Relaxed structures from a DFT study of the L12 Al3Sc(111) / C11b MoSi2(110) junction

They can include metastable forms and reference structures, such as a clean host or a free molecule. Learned potentials proposed many of the starting structures, and made any amorphous part.

The stack (60 Al, 35 Mo, 20 Sc and 70 Si atoms), relaxed in r2SCAN under constraints:
185
Lattice="11.7673 0 0 -5.8937 10.178 0 0 0 34" pbc="T T F"
Al 1.469 0.849 6.5
Al 4.411 0.849 6.5
Al 7.353 0.849 6.5
Al 10.295 0.849 6.5
Sc -0.004 3.393 6.5
Al 2.938 3.393 6.5
Sc 5.88 3.393 6.5
Al 8.821 3.393 6.5
Al -1.478 5.938 6.5
Al 1.464 5.938 6.5
Al 4.406 5.938 6.5
Al 7.348 5.938 6.5
Sc -2.951 8.482 6.5
Al -0.009 8.482 6.5
Sc 2.933 8.482 6.5
Al 5.875 8.482 6.5
Al -0.002 1.697 8.843
Sc 2.94 1.697 8.843
Al 5.881 1.697 8.843
Sc 8.823 1.697 8.843
Al -1.476 4.241 8.843
Al 1.466 4.241 8.843
Al 4.408 4.241 8.843
Al 7.35 4.241 8.843
Al -2.949 6.786 8.843
Sc -0.007 6.786 8.843
Al 2.935 6.786 8.843
Sc 5.876 6.786 8.843
Al -4.423 9.33 8.843
Al -1.481 9.33 8.843
Al 1.461 9.33 8.843
Al 4.403 9.33 8.843
Al 8.829 0.01 11.217
Al 1.467 2.538 11.202
Al 4.407 2.541 11.192
Al 7.354 2.538 11.2
Al 10.29 2.536 11.212
Al -0.011 5.077 11.191
Sc 2.935 5.091 11.235
Al 5.869 5.093 11.212
Sc 8.801 5.076 11.234
Al -1.487 7.625 11.174
Al 1.467 7.635 11.197
Al 4.409 7.628 11.208
Al 7.332 7.619 11.2
Sc -5.886 10.165 11.244
Al -2.953 10.169 11.174
Sc -0.01 10.177 11.197
Al 1.497 0.842 13.54
Al 4.452 0.849 13.506
Al 2.937 3.408 13.547
Al -1.516 5.916 13.514
Al 1.442 5.922 13.54
Sc -2.924 8.474 13.519
Al -0.031 8.496 13.506
Al 10.303 0.835 13.563
Al 7.356 0.852 13.555
Sc 0.008 3.403 13.584
Sc 5.892 3.389 13.563
Al 8.84 3.368 13.6
Al 4.394 5.919 13.603
Al 7.311 5.938 13.57
Sc 2.894 8.479 13.583
Al 5.876 8.455 13.598
Sc 3.054 1.658 15.793
Sc -0.162 6.792 15.787
Al 4.474 9.351 15.82
Al 0.183 1.666 15.916
Al 5.899 1.77 15.867
Al -1.485 4.188 15.949
Al -3.015 6.644 15.866
Al 2.705 6.768 15.925
Al -4.324 9.257 15.912
Al 1.297 9.379 15.898
Sc 8.877 1.628 15.972
Al 4.353 4.26 15.956
Sc 5.784 6.806 16
Al -1.503 9.318 16.045
Al 1.441 4.223 16.092
Al 7.33 4.223 16.075
Si 4.353 2.534 18.124
Si -1.527 5.911 18.108
Si 3.437 0.164 18.233
Mo 6.083 0.54 18.214
Si -0.749 1.571 18.243
Si 3.598 6.868 18.24
Si -0.619 8.263 18.243
Mo 1.783 2.078 18.331
Si 6.869 2.968 18.299
Si 0.072 3.983 18.349
Si 2.771 4.451 18.333
Si 7.724 5.477 18.285
Mo 1.049 6.348 18.311
Mo -3.251 7.885 18.259
Si 1.889 8.772 18.335
Si -4.952 9.831 18.337
Mo 9.344 3.504 18.367
Mo 5.252 4.935 18.397
Mo 4.356 9.306 18.433
Si 8.565 1.053 18.505
Si 6.033 7.374 18.531
Mo 3.945 1.301 20.535
Si 4.783 3.723 20.548
Si -1.955 4.709 20.539
Si -3.616 6.662 20.55
Mo -1.108 7.132 20.536
Si -2.79 9.066 20.532
Si -0.274 9.547 20.529
Si 10.669 0.344 20.587
Si 1.418 0.852 20.568
Si 6.446 1.772 20.551
Si 8.98 2.3 20.614
Mo -0.281 2.768 20.597
Si 2.25 3.246 20.559
Mo 7.299 4.213 20.587
Si 0.582 5.19 20.555
Mo 3.108 5.669 20.603
Si 5.619 6.133 20.628
Si 1.413 7.582 20.564
Si 3.928 8.089 20.589
Mo 6.467 8.593 20.617
Mo 2.233 10.022 20.601
Si 3.527 0.107 22.825
Mo 6.038 0.578 22.848
Si 4.356 2.507 22.84
Si 6.88 3.011 22.841
Si 0.149 3.97 22.841
Si 2.68 4.465 22.842
Si 7.718 5.422 22.843
Si -1.526 5.925 22.839
Mo -3.207 7.855 22.85
Si -0.697 8.326 22.822
Si 8.556 1.056 22.859
Si -0.682 1.563 22.858
Mo 1.842 2.037 22.85
Mo 9.4 3.495 22.863
Mo 5.198 4.936 22.866
Mo 0.988 6.398 22.852
Si 3.511 6.87 22.858
Si 6.041 7.377 22.862
Si 1.828 8.822 22.861
Mo 4.35 9.307 22.866
Si -4.892 9.79 22.864
Si 10.661 0.328 25.124
Si 1.422 0.834 25.124
Mo 3.939 1.308 25.124
Si 6.457 1.782 25.124
Si 8.985 2.288 25.124
Mo -0.265 2.762 25.124
Si 2.253 3.236 25.124
Si 4.781 3.742 25.124
Mo 7.299 4.216 25.124
Si -1.951 4.69 25.124
Si 0.577 5.196 25.124
Mo 3.095 5.67 25.124
Si 5.612 6.144 25.124
Si -3.627 6.65 25.124
Mo -1.109 7.124 25.124
Si 1.408 7.598 25.124
Si 3.936 8.104 25.124
Mo 6.454 8.578 25.124
Si -2.796 9.052 25.124
Si -0.268 9.558 25.124
Mo 2.25 10.032 25.124
Si 3.524 0.107 27.401
Mo 6.041 0.581 27.401
Si 8.559 1.055 27.401
Si -0.68 1.561 27.401
Mo 1.837 2.035 27.401
Si 4.355 2.509 27.401
Si 6.883 3.015 27.401
Mo 9.401 3.489 27.401
Si 0.151 3.963 27.401
Si 2.679 4.469 27.401
Mo 5.197 4.943 27.401
Si 7.714 5.417 27.401
Si -1.525 5.923 27.401
Mo 0.993 6.397 27.401
Si 3.51 6.871 27.401
Si 6.038 7.377 27.401
Mo -3.211 7.851 27.401
Si -0.694 8.325 27.401
Si 1.834 8.831 27.401
Mo 4.352 9.305 27.401
Si -4.898 9.779 27.401

The stack (60 Al, 35 Mo, 20 Sc and 70 Si atoms), relaxed in r2SCAN under constraints:
185
Lattice="11.7673 0 0 -5.8937 10.178 0 0 0 34" pbc="T T F"
Al 1.469 0.849 6.5
Al 4.411 0.849 6.5
Al 7.353 0.849 6.5
Al 10.295 0.849 6.5
Sc -0.004 3.393 6.5
Al 2.938 3.393 6.5
Sc 5.88 3.393 6.5
Al 8.821 3.393 6.5
Al -1.478 5.938 6.5
Al 1.464 5.938 6.5
Al 4.406 5.938 6.5
Al 7.348 5.938 6.5
Sc -2.951 8.482 6.5
Al -0.009 8.482 6.5
Sc 2.933 8.482 6.5
Al 5.875 8.482 6.5
Al -0.002 1.697 8.843
Sc 2.94 1.697 8.843
Al 5.881 1.697 8.843
Sc 8.823 1.697 8.843
Al -1.476 4.241 8.843
Al 1.466 4.241 8.843
Al 4.408 4.241 8.843
Al 7.35 4.241 8.843
Al -2.949 6.786 8.843
Sc -0.007 6.786 8.843
Al 2.935 6.786 8.843
Sc 5.876 6.786 8.843
Al -4.423 9.33 8.843
Al -1.481 9.33 8.843
Al 1.461 9.33 8.843
Al 4.403 9.33 8.843
Sc 0.014 0.005 11.202
Al 8.83 -0.001 11.177
Al 1.471 2.545 11.192
Al 4.406 2.542 11.197
Al 7.34 2.545 11.196
Al 10.286 2.547 11.199
Al -0.011 5.098 11.207
Sc 2.926 5.093 11.226
Al 5.865 5.09 11.195
Sc 8.808 5.094 11.236
Al -4.408 7.638 11.216
Al -1.478 7.623 11.228
Al 1.458 7.627 11.205
Al 4.413 7.639 11.181
Al -2.941 10.146 11.215
Sc -0.003 10.162 11.233
Al 4.421 0.812 13.523
Al 7.365 0.869 13.516
Al 10.334 0.864 13.506
Al 4.374 5.966 13.523
Sc 2.973 8.518 13.534
Al 5.883 8.522 13.519
Al 1.502 0.845 13.564
Sc 0.02 3.383 13.553
Al 2.936 3.412 13.555
Sc 5.822 3.406 13.579
Al 8.797 3.421 13.552
Al -1.473 5.883 13.583
Al 1.46 5.945 13.588
Al 7.291 5.915 13.555
Al 0.004 8.441 13.597
Sc -2.957 8.41 13.678
Al 0.043 1.702 15.846
Sc 3.104 1.692 15.842
Sc 8.849 1.664 15.771
Sc 5.747 6.912 15.823
Al 5.973 1.588 15.891
Al -1.436 4.101 15.904
Al 2.828 6.838 15.929
Al -1.267 9.413 15.865
Al 4.396 9.457 15.926
Al 1.439 4.187 16.002
Al 4.255 4.315 15.969
Sc -0.077 6.75 15.96
Al 1.544 9.301 15.983
Al 6.999 4.096 16.143
Al -3.142 6.254 16.069
Al -4.314 9.528 16.08
Si 4.679 1.618 18.125
Si 8.823 0.147 18.162
Mo 11.355 0.597 18.215
Si 9.712 2.609 18.155
Si 1.308 5.507 18.22
Si 3.847 5.967 18.185
Si 4.656 8.298 18.202
Si 2.084 1.115 18.303
Mo 7.195 2.112 18.32
Si 0.431 3.06 18.276
Mo 2.947 3.548 18.298
Si 5.476 4.015 18.348
Mo 2.073 7.902 18.337
Si 0.395 9.85 18.292
Si 8.097 4.497 18.403
Mo -1.235 5.052 18.364
Mo 6.387 6.38 18.405
Si -2.909 6.972 18.428
Si -4.638 8.788 18.379
Mo -2.113 9.375 18.358
Si -0.432 7.46 18.464
Si 4.228 0.401 20.52
Si 6.759 0.89 20.541
Mo 9.28 1.36 20.55
Si 0.009 1.834 20.525
Si 2.547 2.343 20.538
Si -1.652 3.784 20.538
Si 3.377 4.746 20.522
Si 1.708 6.702 20.542
Si 2.54 9.12 20.526
Si 5.047 9.602 20.516
Mo 5.062 2.808 20.573
Si 7.588 3.283 20.568
Mo 0.859 4.27 20.552
Si 5.909 5.23 20.585
Mo 8.443 5.727 20.625
Si -0.811 6.202 20.606
Mo 4.224 7.175 20.554
Si 6.734 7.647 20.602
Si -2.504 8.171 20.614
Mo 0.016 8.645 20.602
Mo -4.206 10.091 20.556
Si 8.858 0.158 22.815
Mo 11.374 0.633 22.836
Si 2.122 1.116 22.831
Si 4.647 1.612 22.833
Mo 7.17 2.087 22.846
Si 9.69 2.56 22.822
Si 0.445 3.065 22.821
Mo 2.962 3.544 22.84
Si 5.478 4.014 22.832
Si 1.281 5.473 22.83
Si 3.803 5.974 22.827
Si -0.393 7.432 22.848
Mo 2.122 7.906 22.845
Si 4.633 8.382 22.819
Si -4.608 8.888 22.845
Si 0.438 9.843 22.846
Si 8.012 4.513 22.852
Mo -1.235 4.992 22.858
Mo 6.319 6.45 22.856
Si -2.923 6.928 22.861
Mo -2.088 9.367 22.855
Si 4.225 0.382 25.115
Si 6.753 0.888 25.115
Mo 9.271 1.362 25.115
Si 0.021 1.836 25.115
Si 2.549 2.342 25.115
Mo 5.067 2.816 25.115
Si 7.584 3.29 25.115
Si -1.655 3.796 25.115
Mo 0.863 4.27 25.115
Si 3.38 4.744 25.115
Si 5.908 5.25 25.115
Mo 8.426 5.724 25.115
Si -0.824 6.198 25.115
Si 1.704 6.704 25.115
Mo 4.222 7.178 25.115
Si 6.739 7.652 25.115
Si -2.5 8.158 25.115
Mo 0.018 8.632 25.115
Si 2.535 9.106 25.115
Si 5.064 9.612 25.115
Mo -4.186 10.086 25.115
Si 8.855 0.161 27.391
Mo 11.373 0.635 27.391
Si 2.123 1.109 27.391
Si 4.651 1.615 27.391
Mo 7.169 2.089 27.391
Si 9.686 2.563 27.391
Si 0.447 3.069 27.391
Mo 2.965 3.543 27.391
Si 5.482 4.017 27.391
Si 8.01 4.523 27.391
Mo -1.239 4.997 27.391
Si 1.278 5.471 27.391
Si 3.806 5.977 27.391
Mo 6.324 6.451 27.391
Si -2.926 6.925 27.391
Si -0.398 7.431 27.391
Mo 2.12 7.905 27.391
Si 4.637 8.379 27.391
Si -4.602 8.885 27.391
Mo -2.084 9.359 27.391
Si 0.433 9.833 27.391

The stack (60 Al, 35 Mo, 20 Sc and 70 Si atoms), relaxed in r2SCAN under constraints:
185
Lattice="11.7673 0 0 -5.8937 10.178 0 0 0 34" pbc="T T F"
Al 1.469 0.849 6.5
Al 4.411 0.849 6.5
Al 7.353 0.849 6.5
Al 10.295 0.849 6.5
Sc -0.004 3.393 6.5
Al 2.938 3.393 6.5
Sc 5.88 3.393 6.5
Al 8.821 3.393 6.5
Al -1.478 5.938 6.5
Al 1.464 5.938 6.5
Al 4.406 5.938 6.5
Al 7.348 5.938 6.5
Sc -2.951 8.482 6.5
Al -0.009 8.482 6.5
Sc 2.933 8.482 6.5
Al 5.875 8.482 6.5
Al -0.002 1.697 8.843
Sc 2.94 1.697 8.843
Al 5.881 1.697 8.843
Sc 8.823 1.697 8.843
Al -1.476 4.241 8.843
Al 1.466 4.241 8.843
Al 4.408 4.241 8.843
Al 7.35 4.241 8.843
Al -2.949 6.786 8.843
Sc -0.007 6.786 8.843
Al 2.935 6.786 8.843
Sc 5.876 6.786 8.843
Al -4.423 9.33 8.843
Al -1.481 9.33 8.843
Al 1.461 9.33 8.843
Al 4.403 9.33 8.843
Sc -0.003 0.015 11.249
Al 2.938 0.007 11.203
Sc 5.879 0 11.243
Al 1.481 2.54 11.197
Al 4.41 2.538 11.212
Al 7.349 2.546 11.195
Al 10.29 2.548 11.175
Al 0.002 5.09 11.173
Sc 2.947 5.084 11.24
Al 5.874 5.091 11.2
Sc 8.817 5.092 11.199
Al -1.479 7.636 11.197
Al 1.47 7.636 11.196
Al 4.404 7.637 11.217
Al 7.33 7.634 11.214
Al 2.928 10.176 11.208
Sc -0.023 3.425 13.505
Al 8.786 3.433 13.516
Al -1.485 5.911 13.514
Al 1.487 5.92 13.523
Al 7.327 5.936 13.549
Al 4.415 0.85 13.594
Al 7.331 0.839 13.57
Al 1.481 0.866 13.593
Al 10.27 0.884 13.552
Al 2.946 3.363 13.568
Sc 5.861 3.398 13.574
Al 4.405 5.966 13.602
Sc -2.941 8.448 13.568
Al -0.001 8.464 13.552
Sc 2.908 8.49 13.607
Al 5.869 8.509 13.578
Sc 8.762 1.832 15.83
Sc 0.065 6.633 15.821
Al -4.453 9.369 15.808
Al 0.005 1.825 15.876
Al 1.603 4.242 15.855
Al 7.255 4.239 15.863
Al -2.919 6.616 15.879
Al -1.417 9.108 15.932
Al 4.377 9.554 15.938
Sc 2.964 1.619 15.991
Al 5.867 1.631 15.982
Al -1.465 4.225 16.02
Al 2.96 6.796 15.979
Sc 5.878 6.852 15.97
Al 4.404 4.239 16.075
Al 1.468 9.321 16.103
Si 7.319 2.517 18.139
Si 1.51 5.908 18.127
Si 9.883 2.93 18.236
Mo 8.214 4.994 18.215
Si -1.038 5.495 18.245
Si 4.862 8.746 18.249
Si -1.941 9.866 18.243
Si 6.451 0.167 18.332
Mo 9.042 0.496 18.322
Si -0.221 0.995 18.309
Mo 0.622 3.442 18.251
Si 3.092 3.933 18.291
Si 5.731 4.486 18.315
Si -2.719 7.445 18.318
Mo -0.215 7.937 18.315
Si 2.367 8.267 18.346
Mo 4.813 2.098 18.407
Mo 4.014 6.329 18.387
Mo -4.422 9.309 18.426
Si 2.276 1.534 18.525
Si 6.555 6.898 18.509
Si 9.45 1.771 20.535
Si 7.787 3.737 20.52
Mo -1.473 4.216 20.501
Si 1.044 4.694 20.52
Si -0.62 6.658 20.537
Si 1.888 0.327 20.644
Si 4.422 0.84 20.578
Mo 6.948 1.323 20.567
Si 0.202 2.278 20.56
Mo 2.718 2.77 20.629
Si 5.254 3.251 20.587
Si 3.571 5.18 20.582
Mo 6.113 5.661 20.617
Si -3.142 6.153 20.556
Mo 1.883 7.111 20.569
Si 4.407 7.591 20.576
Si 6.939 8.103 20.639
Mo -2.308 8.588 20.6
Si 0.208 9.061 20.558
Si 2.727 9.549 20.56
Mo 5.241 10.018 20.603
Si 6.526 0.107 22.839
Si -0.216 1.058 22.847
Si 7.359 2.513 22.84
Si 9.88 3.014 22.831
Mo 0.622 3.493 22.847
Mo 8.205 4.939 22.847
Si -1.053 5.417 22.831
Si 1.469 5.918 22.843
Si -2.723 7.373 22.845
Si 2.303 8.325 22.837
Mo 9.037 0.583 22.854
Si 2.317 1.564 22.868
Mo 4.84 2.037 22.866
Si 3.149 3.972 22.87
Si 5.681 4.461 22.869
Mo 3.991 6.394 22.864
Si 6.512 6.868 22.868
Mo -0.208 7.849 22.852
Si 4.826 8.828 22.859
Mo -4.415 9.304 22.88
Si -1.891 9.782 22.861
Si 1.893 0.328 25.128
Si 4.422 0.834 25.128
Mo 6.939 1.308 25.128
Si 9.456 1.782 25.128
Si 0.218 2.288 25.128
Mo 2.735 2.762 25.128
Si 5.252 3.236 25.128
Si 7.781 3.742 25.128
Mo -1.469 4.216 25.128
Si 1.048 4.69 25.128
Si 3.577 5.196 25.128
Mo 6.094 5.67 25.128
Si -3.156 6.144 25.128
Si -0.627 6.65 25.128
Mo 1.89 7.124 25.128
Si 4.408 7.598 25.128
Si 6.936 8.104 25.128
Mo -2.314 8.578 25.128
Si 0.204 9.052 25.128
Si 2.732 9.558 25.128
Mo 5.249 10.032 25.128
Si 6.524 0.107 27.405
Mo 9.041 0.581 27.405
Si -0.209 1.055 27.405
Si 2.32 1.561 27.405
Mo 4.837 2.035 27.405
Si 7.354 2.509 27.405
Si 9.883 3.015 27.405
Mo 0.633 3.489 27.405
Si 3.15 3.963 27.405
Si 5.679 4.469 27.405
Mo 8.196 4.943 27.405
Si -1.054 5.417 27.405
Si 1.475 5.923 27.405
Mo 3.992 6.397 27.405
Si 6.51 6.871 27.405
Si -2.729 7.377 27.405
Mo -0.212 7.851 27.405
Si 2.306 8.325 27.405
Si 4.834 8.831 27.405
Mo -4.416 9.305 27.405
Si -1.898 9.779 27.405

The stack (60 Al, 34 Mo, 20 Sc and 68 Si atoms), relaxed in r2SCAN under constraints:
182
Lattice="11.7673 0 0 -5.8937 10.178 0 0 0 34" pbc="T T F"
Al 1.469 0.849 6.5
Al 4.411 0.849 6.5
Al 7.353 0.849 6.5
Al 10.295 0.849 6.5
Sc -0.004 3.393 6.5
Al 2.938 3.393 6.5
Sc 5.88 3.393 6.5
Al 8.821 3.393 6.5
Al -1.478 5.938 6.5
Al 1.464 5.938 6.5
Al 4.406 5.938 6.5
Al 7.348 5.938 6.5
Sc -2.951 8.482 6.5
Al -0.009 8.482 6.5
Sc 2.933 8.482 6.5
Al 5.875 8.482 6.5
Al -0.002 1.697 8.843
Sc 2.94 1.697 8.843
Al 5.881 1.697 8.843
Sc 8.823 1.697 8.843
Al -1.476 4.241 8.843
Al 1.466 4.241 8.843
Al 4.408 4.241 8.843
Al 7.35 4.241 8.843
Al -2.949 6.786 8.843
Sc -0.007 6.786 8.843
Al 2.935 6.786 8.843
Sc 5.876 6.786 8.843
Al -4.423 9.33 8.843
Al -1.481 9.33 8.843
Al 1.461 9.33 8.843
Al 4.403 9.33 8.843
Al 2.939 0.007 11.188
Sc 5.877 0.013 11.188
Al 1.482 2.543 11.215
Al 10.294 2.538 11.178
Al 4.4 2.556 11.221
Al 7.336 2.556 11.198
Al -0.006 5.082 11.184
Al 5.862 5.097 11.232
Sc 8.797 5.091 11.23
Al -1.485 7.631 11.177
Al 1.477 7.638 11.179
Al 4.411 7.615 11.228
Al 7.331 7.613 11.208
Sc -5.873 10.157 11.225
Al 2.944 10.16 11.185
Sc 2.943 5.098 11.269
Al 7.342 0.825 13.494
Al 10.334 0.8 13.486
Al 4.379 0.875 13.545
Sc -0.031 3.387 13.542
Al 8.802 3.384 13.511
Al -1.539 5.91 13.54
Al 1.424 5.951 13.538
Sc -2.95 8.488 13.513
Al -0.041 8.524 13.459
Al 1.495 0.86 13.572
Sc 5.836 3.378 13.621
Al 7.292 5.934 13.647
Al 5.886 8.425 13.616
Sc 2.904 8.463 13.57
Al 2.917 3.426 13.653
Al 4.365 5.924 13.747
Sc 8.92 1.563 15.749
Sc -0.086 6.943 15.741
Al 5.909 1.57 15.845
Al 0.059 1.699 15.847
Al -1.56 9.344 15.784
Al 4.605 9.374 15.798
Al 7.381 4.043 15.932
Al 1.308 4.376 15.881
Al -2.979 6.74 15.86
Al 1.442 9.373 15.939
Al -1.49 4.228 15.965
Al -4.361 9.295 16.022
Sc 3.006 1.719 16.06
Sc 5.755 6.736 16.248
Al 2.728 6.861 16.173
Al 4.434 4.201 16.284
Si 10.437 0.873 18.033
Si 2.212 3.672 18.126
Mo 0.303 5.619 18.123
Si -1.429 7.654 18.064
Si 1.15 8.036 18.13
Mo 3.615 8.656 18.113
Mo -0.45 10.046 18.062
Si 7.892 0.451 18.162
Mo 1.132 1.285 18.213
Si 6.148 2.372 18.239
Mo 8.669 2.912 18.169
Si -0.449 3.224 18.19
Si 6.813 4.924 18.212
Si -2.281 5.309 18.177
Mo -3.881 7.255 18.25
Si 6.094 9.016 18.183
Si -2.961 9.708 18.176
Si 3.955 6.149 18.445
Si 5.743 1.103 20.348
Si 1.619 2.532 20.342
Si 0.753 6.885 20.329
Si 0.738 0.131 20.409
Si 8.312 1.613 20.387
Mo -0.953 2.077 20.407
Si 4.112 3.045 20.437
Mo 6.614 3.541 20.417
Si 9.143 4.029 20.385
Si -0.076 4.497 20.374
Mo 2.47 4.975 20.36
Si 7.465 6.003 20.392
Mo -1.759 6.448 20.411
Si 3.221 7.453 20.402
Mo 5.753 7.891 20.45
Si -3.467 8.403 20.415
Si -0.937 8.868 20.352
Mo 1.567 9.353 20.373
Si 4.093 9.833 20.355
Mo 3.277 0.614 20.47
Si 5 5.438 20.48
Si 2.013 3.778 22.647
Si 7.881 0.373 22.658
Si 10.41 0.875 22.668
Mo 1.16 1.356 22.689
Si 3.684 1.827 22.684
Si 6.206 2.32 22.671
Mo 8.72 2.81 22.674
Si -0.519 3.279 22.653
Mo 4.526 4.261 22.695
Si 7.05 4.745 22.688
Si -2.19 5.242 22.662
Mo 0.339 5.707 22.664
Si 2.845 6.191 22.671
Si 5.363 6.699 22.686
Mo -3.88 7.168 22.697
Si -1.358 7.645 22.661
Si 1.158 8.144 22.651
Mo 3.668 8.626 22.682
Si 6.193 9.097 22.653
Si -3.038 9.604 22.657
Mo -0.515 10.072 22.685
Si 0.751 0.151 24.947
Mo 3.269 0.625 24.947
Si 5.786 1.1 24.947
Si 8.315 1.605 24.947
Mo -0.935 2.079 24.947
Si 1.582 2.554 24.947
Si 4.111 3.059 24.947
Mo 6.628 3.533 24.947
Si 9.146 4.008 24.947
Si -0.093 4.513 24.947
Mo 2.424 4.987 24.947
Si 4.942 5.462 24.947
Si 7.47 5.967 24.947
Mo -1.78 6.441 24.947
Si 0.738 6.916 24.947
Si 3.266 7.421 24.947
Mo 5.783 7.895 24.947
Si -3.467 8.37 24.947
Si -0.938 8.875 24.947
Mo 1.579 9.349 24.947
Si 4.097 9.824 24.947
Si 7.888 0.373 27.224
Si 10.417 0.878 27.224
Mo 1.167 1.352 27.224
Si 3.684 1.827 27.224
Si 6.213 2.332 27.224
Mo 8.73 2.806 27.224
Si -0.52 3.281 27.224
Si 2.009 3.786 27.224
Mo 4.526 4.26 27.224
Si 7.044 4.735 27.224
Si -2.195 5.24 27.224
Mo 0.322 5.714 27.224
Si 2.84 6.189 27.224
Si 5.368 6.694 27.224
Mo -3.882 7.168 27.224
Si -1.364 7.643 27.224
Si 1.164 8.148 27.224
Mo 3.681 8.622 27.224
Si 6.199 9.097 27.224
Si -3.04 9.602 27.224
Mo -0.523 10.076 27.224

One of the parted halves (60 Al and 20 Sc atoms), relaxed in r2SCAN with the first 32 atoms held:
80
Lattice="11.7673 0 0 -5.8937 10.178 0 0 0 34" pbc="T T F"
Al 1.469 0.849 6.5
Al 4.411 0.849 6.5
Al 7.353 0.849 6.5
Al 10.295 0.849 6.5
Sc -0.004 3.393 6.5
Al 2.938 3.393 6.5
Sc 5.88 3.393 6.5
Al 8.821 3.393 6.5
Al -1.478 5.938 6.5
Al 1.464 5.938 6.5
Al 4.406 5.938 6.5
Al 7.348 5.938 6.5
Sc -2.951 8.482 6.5
Al -0.009 8.482 6.5
Sc 2.933 8.482 6.5
Al 5.875 8.482 6.5
Al -0.002 1.697 8.843
Sc 2.94 1.697 8.843
Al 5.881 1.697 8.843
Sc 8.823 1.697 8.843
Al -1.476 4.241 8.843
Al 1.466 4.241 8.843
Al 4.408 4.241 8.843
Al 7.35 4.241 8.843
Al -2.949 6.786 8.843
Sc -0.007 6.786 8.843
Al 2.935 6.786 8.843
Sc 5.876 6.786 8.843
Al -4.423 9.33 8.843
Al -1.481 9.33 8.843
Al 1.461 9.33 8.843
Al 4.403 9.33 8.843
Sc -0.001 0 11.209
Al 2.941 0.005 11.205
Sc 5.883 0 11.209
Al 8.825 0.005 11.205
Al 1.472 2.542 11.205
Al 4.406 2.542 11.205
Al 7.355 2.542 11.205
Al 10.289 2.542 11.205
Sc -2.948 5.089 11.209
Al -0.006 5.094 11.205
Sc 2.936 5.089 11.209
Al 5.878 5.094 11.205
Al -1.475 7.631 11.205
Al 1.459 7.631 11.205
Al 4.408 7.631 11.205
Al 7.342 7.631 11.205
Sc -0.005 3.393 13.543
Sc 5.879 3.393 13.543
Sc -2.952 8.482 13.543
Sc 2.932 8.482 13.543
Al 1.442 0.832 13.586
Al 4.439 0.832 13.584
Al 7.326 0.832 13.587
Al 10.322 0.832 13.584
Al 2.937 3.422 13.587
Al 8.821 3.423 13.587
Al -1.505 5.921 13.587
Al 1.492 5.921 13.584
Al 4.379 5.92 13.586
Al 7.375 5.921 13.584
Al -0.01 8.511 13.587
Al 5.874 8.511 13.587
Sc 2.942 1.692 15.865
Sc 8.825 1.692 15.865
Sc -0.005 6.781 15.865
Sc 5.879 6.781 15.865
Al 0.001 1.652 16.012
Al 5.885 1.651 16.012
Al -1.516 4.259 16.007
Al 1.508 4.257 16.01
Al 4.368 4.258 16.007
Al 7.391 4.257 16.01
Al -2.945 6.74 16.012
Al 2.939 6.74 16.012
Al -4.463 9.348 16.007
Al -1.439 9.346 16.01
Al 1.421 9.348 16.007
Al 4.444 9.346 16.01

One of the parted halves (35 Mo and 70 Si atoms), relaxed in r2SCAN with the first 42 atoms held:
105
Lattice="11.7673 0 0 -5.8937 10.178 0 0 0 34" pbc="T T F"
Si 10.661 0.328 25.124
Si 1.422 0.834 25.124
Mo 3.939 1.308 25.124
Si 6.457 1.782 25.124
Si 8.985 2.288 25.124
Mo -0.265 2.762 25.124
Si 2.253 3.236 25.124
Si 4.781 3.742 25.124
Mo 7.299 4.216 25.124
Si -1.951 4.69 25.124
Si 0.577 5.196 25.124
Mo 3.095 5.67 25.124
Si 5.612 6.144 25.124
Si -3.627 6.65 25.124
Mo -1.109 7.124 25.124
Si 1.408 7.598 25.124
Si 3.936 8.104 25.124
Mo 6.454 8.578 25.124
Si -2.796 9.052 25.124
Si -0.268 9.558 25.124
Mo 2.25 10.032 25.124
Si 3.524 0.107 27.401
Mo 6.041 0.581 27.401
Si 8.559 1.055 27.401
Si -0.68 1.561 27.401
Mo 1.837 2.035 27.401
Si 4.355 2.509 27.401
Si 6.883 3.015 27.401
Mo 9.401 3.489 27.401
Si 0.151 3.963 27.401
Si 2.679 4.469 27.401
Mo 5.197 4.943 27.401
Si 7.714 5.417 27.401
Si -1.525 5.923 27.401
Mo 0.993 6.397 27.401
Si 3.51 6.871 27.401
Si 6.038 7.377 27.401
Mo -3.211 7.851 27.401
Si -0.694 8.325 27.401
Si 1.834 8.831 27.401
Mo 4.352 9.305 27.401
Si -4.898 9.779 27.401
Si 3.531 0.119 18.299
Si 8.556 1.042 18.3
Si -0.673 1.573 18.299
Si 4.351 2.495 18.3
Si 6.89 3.024 18.302
Si 0.146 3.949 18.298
Si 2.686 4.479 18.302
Si 7.71 5.405 18.303
Si -1.516 5.934 18.299
Si 3.508 6.858 18.301
Si 6.045 7.389 18.298
Si -0.698 8.31 18.298
Si 1.841 8.841 18.301
Si -4.902 9.764 18.299
Mo 6.043 0.579 18.388
Mo 1.839 2.034 18.388
Mo 9.4 3.489 18.387
Mo 5.199 4.941 18.387
Mo 0.996 6.395 18.388
Mo -3.21 7.849 18.389
Mo 4.352 9.305 18.388
Si 10.661 0.324 20.553
Si 1.424 0.835 20.553
Mo 3.941 1.306 20.598
Si 6.457 1.778 20.554
Si 8.988 2.29 20.553
Mo -0.264 2.761 20.598
Si 2.253 3.232 20.554
Si 4.784 3.743 20.553
Mo 7.3 4.215 20.598
Si -1.951 4.686 20.553
Si 0.58 5.197 20.553
Mo 3.096 5.669 20.598
Si 5.613 6.14 20.553
Si -3.625 6.652 20.554
Mo -1.108 7.122 20.597
Si 1.409 7.594 20.553
Si 3.939 8.106 20.553
Mo 6.455 8.577 20.597
Si -2.795 9.048 20.553
Si -0.265 9.559 20.553
Mo 2.251 10.031 20.598
Si 3.523 0.1 22.845
Si 8.562 1.061 22.844
Si -0.682 1.554 22.844
Si 4.358 2.515 22.844
Si 6.882 3.007 22.845
Si 0.154 3.969 22.844
Si 2.678 4.461 22.845
Si 7.717 5.423 22.845
Si -1.526 5.915 22.845
Si 3.513 6.876 22.844
Si 6.037 7.37 22.844
Si -0.691 8.33 22.844
Si 1.833 8.824 22.844
Si -4.895 9.785 22.844
Mo 6.042 0.58 22.86
Mo 1.838 2.034 22.86
Mo 9.401 3.488 22.86
Mo 5.197 4.942 22.86
Mo 0.994 6.396 22.86
Mo -3.21 7.85 22.86
Mo 4.353 9.304 22.86
